Relaxed crystal structures

La4AuIn12 (Im-3m), relaxed in r2SCAN:
{"group": "Im-3m", "cell": {"a": 9.649}, "sites": [["La", "8c", 0.25, 0.25, 0.25], ["Au", "2a", 0, 0, 0], ["In", "12d", 0.25, 0, 0.5], ["In", "12e", 0.2928, 0, 0]]}

TbAgGa2 (Pnma), relaxed in r2SCAN:
{"group": "Pnma", "cell": {"a": 6.944, "b": 4.331, "c": 10.171}, "sites": [["Tb", "4c", 0.2182, 0.25, 0.1741], ["Ag", "4c", 0.4559, 0.25, 0.9041], ["Ga", "4c", 0.0747, 0.25, 0.8466], ["Ga", "4c", 0.298, 0.25, 0.4646]]}

OsAl2 (I4/mmm), relaxed in HSEsol:
{"group": "I4/mmm", "cell": {"a": 3.134, "c": 8.264}, "sites": [["Os", "2a", 0, 0, 0], ["Al", "4e", 0, 0, 0.3392]]}
